Relaxed structures: Fm-3m Ag(100) on Cmcm Sr2Ta2O7(010)

8 cells of Ag(100) on 3 of Sr2Ta2O7(010), with [011] along [001]; the film is strained by +2.8% and −1.5% in the plane and −0.8% along its normal. The learned potential PET-MAD placed the film on the substrate, for up to three pairs of terminations. DFT then relaxed up to 6 Å on each side of the interface, with the rest of the substrate held and the rest of the film rigid, and the same atoms of each slab alone.

The interface (Ag48O84Sr24Ta24), relaxed in r2SCAN+rVV10:
180
Lattice="0 5.6893 0 -11.8646 0 0 0 0 50.4" pbc="T T F"
O -9.886 2.858 6.597
O -5.931 2.858 6.597
O -1.976 2.858 6.597
O -9.887 5.657 6.609
O -5.932 5.657 6.609
O -1.977 5.657 6.609
Sr -7.91 4.257 7.102
Sr -3.955 4.257 7.102
Sr 0 4.257 7.102
Ta -9.885 1.418 7.715
Ta -5.931 1.418 7.715
Ta -1.976 1.418 7.715
O -7.909 1.422 8.079
O -3.954 1.422 8.079
O 0 1.422 8.079
O -9.888 0.03 9.446
O -5.933 0.03 9.446
O -1.978 0.03 9.446
O -9.89 2.824 9.437
O -5.935 2.824 9.437
O -1.98 2.824 9.437
Sr -11.859 1.424 10.682
Sr -7.904 1.424 10.682
Sr -3.95 1.424 10.682
Ta -9.882 4.268 10.669
Ta -5.928 4.268 10.669
Ta -1.973 4.268 10.669
O -7.91 4.267 10.878
O -3.955 4.267 10.878
O 0 4.267 10.878
O -9.887 0 12.159
O -5.932 0 12.159
O -1.977 0 12.159
O -9.887 2.845 12.159
O -5.932 2.845 12.159
O -1.977 2.845 12.159
O -7.91 1.422 13.441
O -3.955 1.422 13.441
O 0 1.422 13.441
Sr -7.91 4.267 13.614
Sr -3.955 4.267 13.614
Sr 0 4.267 13.614
Ta -9.887 1.422 13.656
Ta -5.932 1.422 13.656
Ta -1.977 1.422 13.656
O -9.887 2.893 14.864
O -5.932 2.893 14.864
O -1.977 2.893 14.864
O -9.887 5.641 14.864
O -5.932 5.641 14.864
O -1.977 5.641 14.864
O -7.91 4.267 16.224
O -3.955 4.267 16.224
O 0 4.267 16.224
Ta -9.887 4.267 16.51
Ta -5.932 4.267 16.51
Ta -1.977 4.267 16.51
O -9.887 2.907 17.782
O -5.932 2.907 17.782
O -1.977 2.907 17.782
O -9.887 5.627 17.782
O -5.932 5.627 17.782
O -1.977 5.627 17.782
Sr -7.91 1.422 17.948
Sr -3.955 1.422 17.948
Sr 0 1.422 17.948
Sr -9.887 4.267 19.964
Sr -5.932 4.267 19.964
Sr -1.977 4.267 19.964
O -7.91 0.062 20.13
O -3.955 0.062 20.13
O 0 0.062 20.13
O -7.91 2.783 20.13
O -3.955 2.783 20.13
O 0 2.783 20.13
Ta -7.91 1.422 21.401
Ta -3.955 1.422 21.401
Ta 0 1.422 21.401
O -9.887 1.422 21.688
O -5.932 1.422 21.688
O -1.977 1.422 21.688
O -7.91 0.048 23.047
O -3.955 0.048 23.047
O 0 0.048 23.047
O -7.91 2.796 23.047
O -3.955 2.796 23.047
O 0 2.796 23.047
Sr -9.887 1.422 24.297
Sr -5.932 1.422 24.297
Sr -1.977 1.422 24.297
Ta -7.91 4.267 24.255
Ta -3.955 4.267 24.255
Ta 0 4.267 24.255
O -9.887 4.267 24.471
O -5.932 4.267 24.471
O -1.977 4.267 24.471
O -7.91 0 25.752
O -3.955 0 25.752
O 0 0 25.752
O -7.91 2.845 25.752
O -3.955 2.845 25.752
O 0 2.845 25.752
O -9.887 1.423 27.043
O -5.933 1.423 27.043
O -1.978 1.413 27.039
Ta -7.91 1.42 27.228
Ta -3.951 1.419 27.241
Ta -0.004 1.419 27.241
Sr -9.897 4.264 27.211
Sr -5.923 4.264 27.211
Sr -1.978 4.266 27.224
O -7.909 2.889 28.446
O -3.955 2.899 28.442
O -0.001 2.898 28.442
O -11.847 5.674 28.485
O -7.91 5.687 28.494
O -3.973 5.674 28.485
O -9.881 4.252 29.799
O -5.939 4.253 29.799
O -1.978 4.287 29.848
Ta -7.91 4.233 30.139
Ta -3.955 4.234 30.158
Ta -0.001 4.234 30.158
Sr -9.877 1.367 30.801
Sr -5.943 1.366 30.799
Sr -1.978 1.348 31.129
O -11.831 2.786 31.277
O -7.91 2.785 31.269
O -3.99 2.785 31.277
O -11.807 5.639 31.337
O -7.911 5.646 31.318
O -4.013 5.639 31.337
Ag -7.916 2.787 33.747
Ag -10.925 2.789 33.819
Ag -4.907 2.789 33.82
Ag -10.928 5.635 33.817
Ag -7.916 5.64 33.753
Ag -4.904 5.635 33.818
Ag -1.984 2.798 34.025
Ag -1.984 5.623 34.031
Ag -9.387 1.368 35.758
Ag -6.446 1.368 35.759
Ag -9.379 4.214 35.756
Ag -6.454 4.214 35.757
Ag -3.518 1.368 35.898
Ag -0.451 1.368 35.897
Ag -3.526 4.211 35.906
Ag -0.442 4.211 35.905
Ag -7.917 2.789 37.826
Ag -7.917 5.636 37.827
Ag -10.835 2.788 37.87
Ag -4.998 2.788 37.87
Ag -1.984 2.789 37.874
Ag -10.835 5.636 37.87
Ag -4.998 5.636 37.87
Ag -1.984 5.634 37.874
Ag -9.4 1.367 39.881
Ag -6.433 1.367 39.881
Ag -3.467 1.367 39.881
Ag -0.501 1.367 39.881
Ag -9.4 4.212 39.881
Ag -6.433 4.212 39.881
Ag -3.467 4.212 39.881
Ag -0.501 4.212 39.881
Ag -10.885 2.786 41.912
Ag -7.918 2.786 41.912
Ag -4.952 2.786 41.912
Ag -1.986 2.786 41.912
Ag -10.885 5.631 41.912
Ag -7.918 5.631 41.912
Ag -4.952 5.631 41.912
Ag -1.986 5.631 41.912
Ag -9.403 1.366 43.899
Ag -6.437 1.366 43.899
Ag -3.471 1.366 43.899
Ag -0.504 1.366 43.899
Ag -9.403 4.211 43.899
Ag -6.437 4.211 43.899
Ag -3.471 4.211 43.899
Ag -0.504 4.211 43.899

The strained slab of Fm-3m Ag(100) alone (Ag48), relaxed in r2SCAN+rVV10:
48
Lattice="0 5.6893 0 -11.8646 0 0 0 0 24" pbc="T T F"
Ag -10.884 2.789 6.971
Ag -7.918 2.789 6.971
Ag -4.952 2.789 6.971
Ag -1.986 2.789 6.971
Ag -10.884 5.634 6.971
Ag -7.918 5.634 6.971
Ag -4.952 5.634 6.971
Ag -1.986 5.634 6.971
Ag -9.4 1.365 8.959
Ag -6.434 1.365 8.959
Ag -3.468 1.365 8.959
Ag -0.502 1.365 8.959
Ag -9.4 4.21 8.959
Ag -6.434 4.21 8.959
Ag -3.468 4.21 8.959
Ag -0.502 4.21 8.959
Ag -10.883 2.788 10.989
Ag -7.917 2.788 10.989
Ag -4.95 2.788 10.989
Ag -1.984 2.788 10.989
Ag -10.883 5.633 10.989
Ag -7.917 5.633 10.989
Ag -4.95 5.633 10.989
Ag -1.984 5.633 10.989
Ag -9.399 1.366 13.011
Ag -6.433 1.366 13.011
Ag -3.467 1.366 13.011
Ag -0.5 1.366 13.011
Ag -9.399 4.211 13.011
Ag -6.433 4.211 13.011
Ag -3.467 4.211 13.011
Ag -0.5 4.211 13.011
Ag -10.884 2.785 15.042
Ag -7.918 2.785 15.042
Ag -4.952 2.785 15.042
Ag -1.986 2.785 15.042
Ag -10.884 5.63 15.042
Ag -7.918 5.63 15.042
Ag -4.952 5.63 15.042
Ag -1.986 5.63 15.042
Ag -9.402 1.365 17.029
Ag -6.436 1.365 17.029
Ag -3.47 1.365 17.029
Ag -0.504 1.365 17.029
Ag -9.402 4.209 17.029
Ag -6.436 4.209 17.029
Ag -3.47 4.209 17.029
Ag -0.504 4.209 17.029
